Relaxed structures: I-42m Cu2CdSiTe4(110) on P3221 SiO2(10-11)

2 cells of Cu2CdSiTe4(110) on 3 of SiO2(10-11), with [1-1-1] along [2-1-1-3]; the film is strained by +1.1% and −3.0% in the plane and +0.5% along its normal. The learned potential PET-MAD placed the film on the substrate, for up to three pairs of terminations. DFT then relaxed up to 6 Å on each side of the interface, with the rest of the substrate held and the rest of the film rigid, and the same atoms of each slab alone.

The interface (12 Cd, 24 Cu, 108 O, 66 Si and 48 Te atoms), relaxed in r2SCAN+rVV10:
258
Lattice="2.437 6.8404 0 -12.185 6.8404 0 0 0 60.48" pbc="T T F"
O -0.618 2.595 6.871
O -7.929 9.435 6.871
O -3.055 9.435 6.871
Si -1.241 3.105 8.164
Si -8.552 9.945 8.164
Si -3.678 9.945 8.164
O -6.097 4.836 8.363
O -1.223 4.836 8.363
O -8.534 11.677 8.363
O -2.802 2.795 8.552
O -10.113 9.635 8.552
O -5.239 9.635 8.552
Si -6.719 5.871 9.326
Si -1.845 5.871 9.326
Si -9.156 12.712 9.326
O -11.034 7.322 9.422
O -6.16 7.322 9.422
O -1.286 7.322 9.422
Si -3.779 2.146 9.613
O -0.416 2.668 9.56
Si -11.091 8.986 9.613
Si -6.216 8.986 9.613
O -7.727 9.509 9.56
O -2.853 9.509 9.56
O -8.015 5.514 10.169
O -3.141 5.514 10.169
O 1.733 5.514 10.169
O -3.243 2.411 11.121
O -10.554 9.251 11.121
O -5.68 9.251 11.121
Si -8.625 5.906 11.643
Si -3.751 5.906 11.643
Si 1.123 5.906 11.643
O -5.261 5.304 11.738
O -0.387 5.304 11.738
O -8.641 7.499 11.746
O -3.767 7.499 11.746
O 1.107 7.499 11.746
O -7.698 12.145 11.738
Si -2.279 1.862 12.272
Si -9.59 8.702 12.272
Si -4.716 8.702 12.272
O -1.33 3.045 12.817
O -7.673 5.252 12.758
O -2.799 5.252 12.758
O -8.641 9.886 12.817
O -3.767 9.886 12.817
O -10.11 12.092 12.758
Si -6.179 4.657 12.944
Si -1.305 4.657 12.944
Si -8.616 11.497 12.944
O -10.51 8.105 13.454
O -5.636 8.105 13.454
O -0.762 8.105 13.454
O -5.636 5.041 14.412
O -0.762 5.041 14.412
O -8.073 11.881 14.412
Si -11.053 8.488 14.922
Si -6.179 8.488 14.922
Si -1.305 8.488 14.922
O -3.767 3.26 15.049
O 1.107 3.26 15.049
O -6.204 10.1 15.049
O -0.345 1.033 15.117
O -7.656 7.874 15.117
O -2.782 7.874 15.117
Si -4.701 4.455 15.594
Si 0.173 4.455 15.594
Si -7.138 11.295 15.594
O -8.641 5.65 16.139
O -3.767 5.65 16.139
O 1.107 5.65 16.139
O -10.093 7.877 16.07
O -5.219 7.877 16.07
O -0.345 7.877 16.07
Si -8.616 7.262 16.265
Si -3.742 7.262 16.265
Si 1.132 7.262 16.265
O -5.636 3.869 16.775
O -0.762 3.869 16.775
O -8.073 10.709 16.775
O -0.762 0.805 17.734
O -8.073 7.645 17.734
O -3.199 7.645 17.734
Si -6.179 4.253 18.244
Si -1.305 4.253 18.244
Si -8.616 11.093 18.244
O -2.782 3.638 18.439
O -6.204 5.864 18.37
O -1.33 5.864 18.37
O -10.093 10.478 18.439
O -5.219 10.478 18.439
O -8.641 12.705 18.37
Si -12.012 7.059 18.915
Si -7.138 7.059 18.915
Si -2.264 7.059 18.915
O -5.219 3.641 19.392
O -0.345 3.641 19.392
O -7.656 10.481 19.392
O -11.078 8.255 19.46
O -6.204 8.255 19.46
O -1.33 8.255 19.46
Si -3.742 3.026 19.587
Si -11.053 9.866 19.587
Si -6.179 9.866 19.587
O -8.073 6.474 20.097
O -3.199 6.474 20.097
O 1.675 6.474 20.097
O -3.199 3.41 21.055
O -10.51 10.25 21.055
O -5.636 10.25 21.055
Si -3.766 6.941 21.506
O -5.242 6.368 21.598
Si 1.11 6.877 21.561
Si -8.596 6.967 21.565
O -3.638 8.528 21.626
O -1.336 1.647 21.717
O -8.537 8.572 21.66
O -0.441 6.381 21.773
O -10.112 6.565 21.917
Si -4.593 9.734 22.167
Si -9.441 9.805 22.195
Si -2.262 2.852 22.257
O -8.409 11.019 22.351
O -6.056 4.098 22.586
O -7.597 6.288 22.632
O -1.303 4.085 22.689
O 2.022 6.176 22.682
Si -6.138 5.69 22.774
O -2.913 6.255 22.861
Si -8.628 12.519 22.884
Si -1.247 5.656 22.961
O -5.387 9.154 23.423
O -3.166 2.403 23.519
O -10.219 9.543 23.567
O -5.346 6.058 24.137
O -0.804 6.062 24.425
Si -3.783 6.048 24.485
O -8.319 12.533 24.454
O -5.896 11.444 24.669
Si -5.896 9.836 24.815
O -3.198 4.625 24.864
O -8.724 7.149 24.924
Si -3.331 2.994 25.046
O -7.401 9.369 25.029
O 0.129 1.747 25.068
Si -10.824 9.626 25.078
Si -9.366 5.716 25.318
O -3.374 7.293 25.331
O 0.82 4.276 25.398
O -4.792 2.752 25.623
Si -0.018 5.594 25.832
Si -8.321 8.377 25.897
O -2.175 2.437 25.985
O -4.918 9.361 25.974
O 1.008 6.777 26.148
O -9.683 9.23 26.165
Si -0.892 1.462 26.322
Si -3.505 8.648 26.286
O -7.482 7.745 27.107
O -0.131 1.659 27.698
Te -1.675 5.084 27.712
O -3.398 8.32 27.812
Te -7.252 12.144 27.781
Cu -3.804 6.456 28.263
Cu -11.736 6.678 28.281
Si -7.856 7.022 28.574
Te -5.821 5.594 29.338
Te -3.029 1.958 29.549
Cd -11.133 9.372 29.476
Si -0.791 6.324 29.802
Cd -3.277 9.553 29.76
Te 1.516 5.35 29.872
Te -8.339 9.059 29.853
Te -9.328 5.473 31.412
Te -2.366 5.341 31.545
Cu -4.803 6.184 31.688
Cu -2.256 2.806 31.816
Te -4.813 8.732 31.925
Cu -7.098 9.887 31.946
Cu -9.269 12.934 31.894
Te 0.054 1.777 32.013
Te -3.459 2.111 33.935
Te -5.708 5.274 33.932
Te 1.603 5.274 33.932
Cd -8.358 6.16 33.934
Cd -1.047 6.16 33.934
Te -8.333 8.951 33.935
Si -10.78 9.594 33.936
Si -3.469 9.594 33.936
Te 0.129 1.836 35.929
Te -4.745 8.676 35.929
Cu -2.251 2.723 36.106
Cu -4.692 6.138 36.109
Cu -7.125 9.563 36.106
Cu -9.566 12.979 36.109
Te -2.307 5.259 36.29
Te -7.181 12.099 36.29
Te -3.271 1.854 38.28
Te -5.896 5.531 38.283
Te 1.415 5.531 38.283
Si -8.343 6.174 38.284
Si -1.032 6.174 38.284
Te -8.145 8.695 38.28
Cd -10.795 9.58 38.282
Cd -3.484 9.58 38.282
Te -2.308 5.256 40.277
Te -7.182 12.096 40.277
Cu -2.255 2.718 40.457
Cu -4.688 6.143 40.454
Cu -7.129 9.559 40.457
Cu -9.562 12.983 40.454
Te 0.13 1.839 40.638
Te -4.744 8.679 40.638
Te -3.459 2.111 42.631
Te -5.708 5.274 42.628
Te 1.603 5.274 42.628
Cd -8.358 6.16 42.63
Cd -1.047 6.16 42.63
Te -8.333 8.951 42.631
Si -10.78 9.594 42.632
Si -3.469 9.594 42.632
Te 0.129 1.836 44.624
Te -4.745 8.676 44.624
Cu -2.251 2.723 44.802
Cu -4.692 6.138 44.805
Cu -7.125 9.563 44.802
Cu -9.566 12.979 44.805
Te -2.307 5.259 44.986
Te -7.181 12.099 44.986
Te -3.271 1.854 46.976
Te -5.896 5.531 46.979
Te 1.415 5.531 46.979
Si -8.343 6.174 46.98
Si -1.032 6.174 46.98
Te -8.145 8.695 46.976
Cd -10.795 9.58 46.978
Cd -3.484 9.58 46.978
Te -2.381 5.266 48.923
Te -7.255 12.106 48.923
Cu -2.149 2.74 49.087
Cu -7.023 9.581 49.087
Cu -4.865 6.112 49.294
Cu -9.739 12.952 49.294
Te 0.212 1.848 49.378
Te -4.662 8.688 49.378
Cd -7.82 6.208 50.712
Cd -0.509 6.208 50.712
Te -3.442 2.056 51.188
Te -8.316 8.897 51.188
Si -10.78 9.594 51.472
Si -3.468 9.593 51.472
Te -5.456 5.243 51.633
Te 1.855 5.243 51.633
Cu -1.599 2.25 52.762
Cu -6.473 9.09 52.762
Te 0.614 1.798 53.591
Te -4.261 8.639 53.591

The slab of P3221 SiO2(10-11) alone (108 O and 54 Si atoms), relaxed in r2SCAN+rVV10:
162
Lattice="2.437 6.8404 0 -12.185 6.8404 0 0 0 34.56" pbc="T T F"
O -0.618 2.595 6.837
O -7.929 9.435 6.837
O -3.055 9.435 6.837
Si -1.241 3.105 8.131
Si -8.552 9.945 8.131
Si -3.678 9.945 8.131
O -6.097 4.836 8.33
O -1.223 4.836 8.33
O -8.534 11.677 8.33
O -2.802 2.795 8.518
O -10.113 9.635 8.518
O -5.239 9.635 8.518
Si -6.719 5.871 9.293
Si -1.845 5.871 9.293
Si -9.156 12.712 9.293
O -11.034 7.322 9.389
O -6.16 7.322 9.389
O -1.286 7.322 9.389
O -0.416 2.668 9.526
O -7.727 9.509 9.526
O -2.853 9.509 9.526
Si -3.779 2.146 9.58
Si -11.091 8.986 9.58
Si -6.216 8.986 9.58
O -8.015 5.514 10.135
O -3.141 5.514 10.135
O 1.733 5.514 10.135
O -3.243 2.411 11.087
O -10.554 9.251 11.087
O -5.68 9.251 11.087
Si -8.625 5.906 11.609
Si -3.751 5.906 11.609
Si 1.123 5.906 11.609
O -5.261 5.304 11.704
O -0.387 5.304 11.704
O -8.641 7.499 11.712
O -3.767 7.499 11.712
O 1.107 7.499 11.712
O -7.698 12.145 11.704
Si -2.279 1.862 12.238
Si -9.59 8.702 12.238
Si -4.716 8.702 12.238
O -7.673 5.252 12.724
O -2.799 5.252 12.724
O -10.11 12.092 12.724
O -1.33 3.045 12.783
O -8.641 9.886 12.783
O -3.767 9.886 12.783
Si -6.179 4.657 12.91
Si -1.305 4.657 12.91
Si -8.616 11.497 12.91
O -10.51 8.105 13.42
O -5.636 8.105 13.42
O -0.762 8.105 13.42
O -5.636 5.041 14.378
O -0.762 5.041 14.378
O -8.073 11.881 14.378
Si -11.053 8.488 14.888
Si -6.179 8.488 14.888
Si -1.305 8.488 14.888
O -3.767 3.26 15.015
O 1.107 3.26 15.015
O -6.204 10.1 15.015
O -0.345 1.033 15.084
O -7.656 7.874 15.084
O -2.782 7.874 15.084
Si -4.701 4.455 15.56
Si 0.173 4.455 15.56
Si -7.138 11.295 15.56
O -10.093 7.877 16.037
O -5.219 7.877 16.037
O -0.345 7.877 16.037
O -8.641 5.65 16.105
O -3.767 5.65 16.105
O 1.107 5.65 16.105
Si -8.616 7.262 16.232
Si -3.742 7.262 16.232
Si 1.132 7.262 16.232
O -5.636 3.869 16.742
O -0.762 3.869 16.742
O -8.073 10.709 16.742
O -0.762 0.805 17.7
O -8.073 7.645 17.7
O -3.199 7.645 17.7
Si -6.179 4.253 18.21
Si -1.305 4.253 18.21
Si -8.616 11.093 18.21
O -6.204 5.864 18.337
O -1.33 5.864 18.337
O -8.641 12.705 18.337
O -2.782 3.638 18.405
O -10.093 10.478 18.405
O -5.219 10.478 18.405
Si -12.012 7.059 18.882
Si -7.138 7.059 18.882
Si -2.264 7.059 18.882
O -5.219 3.641 19.358
O -0.345 3.641 19.358
O -11.078 8.255 19.427
O -6.204 8.255 19.427
O -1.33 8.255 19.427
O -7.656 10.481 19.358
Si -3.742 3.026 19.553
Si -11.053 9.866 19.553
Si -6.179 9.866 19.553
O -8.073 6.474 20.063
O -3.199 6.474 20.063
O 1.675 6.474 20.063
O -3.199 3.41 21.022
O -10.51 10.25 21.022
O -5.636 10.25 21.022
O -5.331 6.348 21.533
Si -8.663 6.888 21.511
Si -3.846 6.936 21.453
Si 1.096 6.872 21.507
O -1.327 1.633 21.593
O -8.702 8.48 21.647
O -10.172 6.32 21.68
O -0.45 6.349 21.664
O -3.749 8.505 21.664
Si -2.259 2.804 22.189
Si -9.61 9.681 22.261
Si -4.709 9.712 22.251
O -6.118 4.084 22.568
O -1.333 4.058 22.645
Si -6.199 5.666 22.728
O -7.743 6.171 22.677
O 1.987 6.174 22.697
O -8.599 10.889 22.663
Si -1.341 5.637 22.79
O -2.953 6.211 22.775
Si -8.655 12.471 22.804
O -3.226 2.25 23.338
O -5.542 9.216 23.472
O -10.547 9.298 23.467
O -5.401 6.089 24.077
O -0.732 6.062 24.24
O -0.492 1.779 24.345
O -10.475 6.023 24.282
O -7.665 8.48 24.304
Si -3.858 5.938 24.484
O -3.363 4.448 24.696
Si -3.721 2.85 24.786
Si -6.325 9.274 25.023
Si -11.282 9.36 25.016
O -2.827 9.451 24.991
O -6.236 10.993 25.035
O 1.033 4.24 25.125
Si -9.181 5.596 25.112
Si 0.497 5.681 25.164
O -3.203 6.963 25.433
Si -8.466 8.351 25.728
Si -1.236 1.645 25.806
O -10.017 8.694 25.798
O -2.738 2.185 25.878
O -5.122 8.602 25.85
O -8.494 6.676 26.004
O 1.09 6.815 26.057
Si -3.539 8.476 26.191
O -0.077 2.453 26.536
O -7.42 9.283 26.482
O -2.932 8.616 27.575

The strained slab of I-42m Cu2CdSiTe4(110) alone (12 Cd, 24 Cu, 12 Si and 48 Te atoms), relaxed in r2SCAN+rVV10:
96
Lattice="2.437 6.8404 0 -12.185 6.8404 0 0 0 40.32" pbc="T T F"
Te -9.221 5.298 7.039
Te -1.91 5.298 7.039
Cu -4.13 5.76 7.834
Cu -9.004 12.601 7.834
Te -3.127 1.908 9.005
Te -8.001 8.748 9.005
Si -8.428 6.248 9.158
Si -1.117 6.248 9.158
Te -5.953 5.566 9.412
Te 1.358 5.566 9.412
Cd -10.379 9.712 9.881
Cd -3.067 9.712 9.881
Te -2.307 5.338 11.242
Te -7.18 12.178 11.242
Cu -2.489 2.766 11.329
Cu -7.363 9.607 11.329
Cu -4.668 6.225 11.515
Cu -9.542 13.065 11.515
Te -0.022 1.909 11.701
Te -4.896 8.749 11.701
Te -3.534 2.195 13.636
Te -5.783 5.358 13.633
Te 1.528 5.359 13.633
Cd -8.434 6.244 13.636
Cd -1.123 6.244 13.636
Te -8.408 9.035 13.636
Si -10.855 9.678 13.637
Si -3.544 9.678 13.637
Te 0.054 1.92 15.63
Te -4.82 8.76 15.63
Cu -2.326 2.807 15.807
Cu -4.768 6.222 15.81
Cu -7.2 9.647 15.807
Cu -9.642 13.063 15.81
Te -2.382 5.343 15.991
Te -7.256 12.183 15.991
Te -3.346 1.938 17.981
Te -5.971 5.615 17.984
Te 1.34 5.615 17.984
Si -8.418 6.258 17.985
Si -1.107 6.258 17.985
Te -8.22 8.779 17.981
Cd -10.871 9.664 17.983
Cd -3.56 9.664 17.983
Te -2.383 5.34 19.978
Te -7.257 12.18 19.978
Cu -2.331 2.802 20.158
Cu -4.763 6.227 20.155
Cu -7.205 9.643 20.158
Cu -9.637 13.068 20.155
Te 0.055 1.923 20.339
Te -4.819 8.763 20.339
Te -3.534 2.195 22.332
Te -5.783 5.358 22.329
Te 1.528 5.359 22.329
Cd -8.434 6.244 22.331
Cd -1.123 6.244 22.331
Te -8.408 9.035 22.332
Si -10.855 9.678 22.333
Si -3.544 9.678 22.333
Te 0.054 1.92 24.325
Te -4.82 8.76 24.325
Cu -2.326 2.807 24.503
Cu -4.768 6.222 24.506
Cu -7.2 9.647 24.503
Cu -9.642 13.063 24.506
Te -2.382 5.343 24.687
Te -7.256 12.183 24.687
Te -3.346 1.938 26.677
Te -5.971 5.615 26.68
Te 1.34 5.615 26.68
Si -8.418 6.258 26.681
Si -1.107 6.258 26.681
Te -8.22 8.779 26.677
Cd -10.871 9.664 26.679
Cd -3.56 9.664 26.679
Te -2.456 5.35 28.624
Te -7.33 12.19 28.624
Cu -2.224 2.824 28.788
Cu -7.099 9.665 28.788
Cu -4.94 6.196 28.996
Cu -9.814 13.036 28.996
Te 0.136 1.932 29.079
Te -4.738 8.772 29.079
Cd -7.895 6.292 30.413
Cd -0.584 6.292 30.413
Te -3.517 2.14 30.889
Te -8.391 8.981 30.889
Si -10.855 9.677 31.173
Si -3.544 9.678 31.173
Te -5.531 5.327 31.334
Te 1.78 5.327 31.334
Cu -1.674 2.334 32.463
Cu -6.548 9.174 32.463
Te 0.538 1.882 33.292
Te -4.336 8.723 33.292

The interface (12 Cd, 24 Cu, 108 O, 66 Si and 48 Te atoms), relaxed in r2SCAN+rVV10:
258
Lattice="2.437 6.8404 0 -12.185 6.8404 0 0 0 60.48" pbc="T T F"
O -8.968 6.982 7.466
O -4.094 6.982 7.466
O 0.78 6.982 7.466
O -6.568 5.485 7.613
O -1.694 5.485 7.613
O -9.005 12.325 7.613
Si -7.606 6.693 8.076
Si -2.732 6.693 8.076
Si 2.142 6.693 8.076
O -3.172 3.316 8.198
O -10.483 10.157 8.198
O -5.609 10.157 8.198
Si -6.869 4.304 8.656
Si -1.995 4.304 8.656
Si -9.306 11.144 8.656
O -11.675 7.887 8.81
O -6.801 7.887 8.81
O -1.927 7.887 8.81
Si -4.204 2.579 9.203
Si 0.67 2.579 9.203
O -5.615 3.442 9.22
O -0.741 3.442 9.22
Si -6.641 9.419 9.203
O -8.052 10.282 9.22
O -7.765 5.482 9.655
O -2.891 5.482 9.655
O -10.202 12.323 9.655
O -3.419 2.608 10.653
O -10.73 9.449 10.653
O -5.856 9.449 10.653
Si -8.576 5.924 11.045
Si -3.702 5.924 11.045
Si 1.172 5.924 11.045
O -8.772 7.538 11.024
O -3.898 7.538 11.024
O 0.976 7.538 11.024
O -5.158 5.261 11.246
O -0.284 5.261 11.246
O -7.595 12.101 11.246
Si -2.355 1.904 11.663
Si -9.666 8.745 11.663
Si -4.792 8.745 11.663
O -1.33 3.045 12.242
O -7.618 5.372 12.221
O -2.744 5.372 12.221
O -8.641 9.886 12.242
O -3.767 9.886 12.242
O -10.055 12.213 12.221
Si -6.179 4.657 12.368
Si -1.305 4.657 12.368
Si -8.616 11.497 12.368
O -10.51 8.105 12.878
O -5.636 8.105 12.878
O -0.762 8.105 12.878
O -5.636 5.041 13.837
O -0.762 5.041 13.837
O -8.073 11.881 13.837
Si -11.053 8.488 14.347
Si -6.179 8.488 14.347
Si -1.305 8.488 14.347
O -0.345 1.033 14.542
O -3.767 3.26 14.473
O 1.107 3.26 14.473
O -7.656 7.874 14.542
O -2.782 7.874 14.542
O -6.204 10.1 14.473
Si -4.701 4.455 15.018
Si 0.173 4.455 15.018
Si -7.138 11.295 15.018
O -10.093 7.877 15.495
O -5.219 7.877 15.495
O -0.345 7.877 15.495
O -8.641 5.65 15.563
O -3.767 5.65 15.563
O 1.107 5.65 15.563
Si -8.616 7.262 15.69
Si -3.742 7.262 15.69
Si 1.132 7.262 15.69
O -5.636 3.869 16.2
O -0.762 3.869 16.2
O -8.073 10.709 16.2
O -0.762 0.805 17.158
O -8.073 7.645 17.158
O -3.199 7.645 17.158
Si -6.179 4.253 17.668
Si -1.305 4.253 17.668
Si -8.616 11.093 17.668
O -6.204 5.864 17.795
O -1.33 5.864 17.795
O -8.641 12.705 17.795
O -2.782 3.638 17.863
O -10.093 10.478 17.863
O -5.219 10.478 17.863
Si -12.012 7.059 18.34
Si -7.138 7.059 18.34
Si -2.264 7.059 18.34
O -5.219 3.641 18.816
O -0.345 3.641 18.816
O -7.656 10.481 18.816
O -11.078 8.255 18.885
O -6.204 8.255 18.885
O -1.33 8.255 18.885
Si -3.742 3.026 19.011
Si -11.053 9.866 19.011
Si -6.179 9.866 19.011
O -8.073 6.474 19.521
O -3.199 6.474 19.521
O 1.675 6.474 19.521
O -3.199 3.41 20.48
O -10.51 10.25 20.48
O -5.636 10.25 20.48
Si 1.181 6.714 21.044
Si -8.509 6.754 21.054
Si -3.606 6.783 21.081
O -8.697 8.357 21.134
O -3.881 8.375 21.219
O -1.512 1.458 21.257
O -0.143 5.865 21.381
O -9.874 5.963 21.353
O -4.966 6.014 21.466
Si -2.407 2.723 21.668
Si -9.64 9.548 21.651
Si -4.771 9.627 21.707
O -9.896 13.083 22.099
O -7.432 6.282 22.169
O -2.522 6.286 22.187
O -6.233 3.922 22.296
O -8.682 10.684 22.271
O -1.463 3.818 22.364
Si -8.539 12.292 22.417
O -3.707 2.313 22.521
Si -1.197 5.41 22.527
Si -6.064 5.507 22.53
O -10.674 8.886 22.726
O -5.781 9.2 22.901
O -8.15 12.634 23.935
Si -3.998 2.501 24.066
O -0.696 5.595 24.059
O -5.668 5.723 24.106
O 1.444 4.127 24.195
Si -11.066 9.386 24.209
O -7.715 8.302 24.326
O -3.05 8.797 24.372
Si -6.386 9.235 24.384
O -3.768 4.016 24.594
O -0.411 2.29 24.682
O -0.486 8.318 24.671
O -6.773 10.679 24.961
Si 0.577 5.233 25.053
O 1.435 6.635 25.148
Si -1.488 1.301 25.344
Si -4.624 5.233 25.28
O -10.173 8.555 25.285
Si -7.577 12.046 25.334
Si -8.724 7.871 25.489
O -5.384 8.551 25.469
O -8.836 6.294 25.713
O -3.692 6.538 25.654
Si -3.821 8.163 25.66
O 0.382 4.623 26.501
O -8.638 11.915 26.525
O -5.181 4.688 26.709
Cu -2.801 9.59 27.193
Cu -10.178 10.648 27.204
Te -0.367 8.385 27.527
Te -8.291 8.795 27.771
Cd -4.278 5.514 28.632
Cd -8.666 12.82 28.616
Te -8.38 5.204 28.919
Te -1.498 5.191 28.949
Te -4.105 8.471 29.041
Te -11.368 8.874 28.994
Si -6.366 9.611 29.218
Si -1.573 2.747 29.327
Cu -0.404 5.954 31.119
Te -7.741 8.604 31.124
Cu -2.854 9.427 31.118
Te -2.929 1.672 31.161
Cu -7.714 6.063 31.196
Cu -10.156 9.506 31.168
Te -10.101 12.066 31.199
Te -5.339 5.147 31.335
Cd -1.581 2.627 33.349
Te -8.867 5.419 33.35
Te -1.556 5.419 33.35
Te -11.116 8.582 33.347
Te -3.805 8.582 33.347
Cd -6.455 9.467 33.349
Si -4.002 6.062 33.351
Si -8.876 12.902 33.351
Te -5.279 5.143 35.343
Te -10.152 11.984 35.343
Cu -7.659 6.031 35.521
Cu -0.348 6.031 35.521
Cu -10.1 9.446 35.524
Cu -2.789 9.446 35.524
Te -2.841 1.726 35.705
Te -7.715 8.566 35.705
Si -1.565 2.641 37.699
Te -8.679 5.162 37.695
Te -1.368 5.162 37.695
Cd -4.018 6.047 37.697
Te -11.304 8.839 37.698
Te -3.993 8.839 37.698
Si -6.439 9.482 37.699
Cd -8.892 12.887 37.697
Te -2.842 1.723 39.691
Te -7.715 8.564 39.691
Cu -7.663 6.026 39.872
Cu -0.352 6.026 39.872
Cu -10.096 9.451 39.869
Cu -2.785 9.451 39.869
Te -5.278 5.146 40.052
Te -10.152 11.987 40.052
Cd -1.581 2.627 42.045
Te -8.867 5.419 42.045
Te -1.556 5.419 42.045
Si -4.002 6.062 42.047
Te -11.116 8.582 42.042
Te -3.805 8.582 42.042
Cd -6.455 9.467 42.045
Si -8.876 12.902 42.047
Te -5.279 5.143 44.039
Te -10.152 11.984 44.039
Cu -7.659 6.031 44.217
Cu -0.348 6.031 44.217
Cu -10.1 9.446 44.219
Cu -2.789 9.446 44.219
Te -2.841 1.726 44.4
Te -7.715 8.566 44.4
Si -1.565 2.641 46.395
Te -8.679 5.162 46.39
Te -1.368 5.162 46.39
Cd -4.018 6.047 46.393
Te -11.304 8.839 46.393
Te -3.993 8.839 46.393
Si -6.439 9.482 46.395
Cd -8.892 12.887 46.393
Te -2.915 1.733 48.337
Te -7.789 8.574 48.337
Cu -7.557 6.048 48.501
Cu -0.246 6.048 48.501
Cu -10.273 9.419 48.709
Cu -2.961 9.419 48.709
Te -5.196 5.155 48.793
Te -10.07 11.996 48.793
Cd -1.043 2.675 50.127
Cd -5.917 9.515 50.127
Te -8.85 5.364 50.603
Te -1.539 5.364 50.603
Si -4.002 6.061 50.887
Si -8.876 12.901 50.887
Te -10.864 8.551 51.048
Te -3.552 8.551 51.048
Cu -7.007 5.558 52.176
Cu 0.304 5.557 52.176
Te -4.794 5.106 53.006
Te -9.668 11.947 53.006
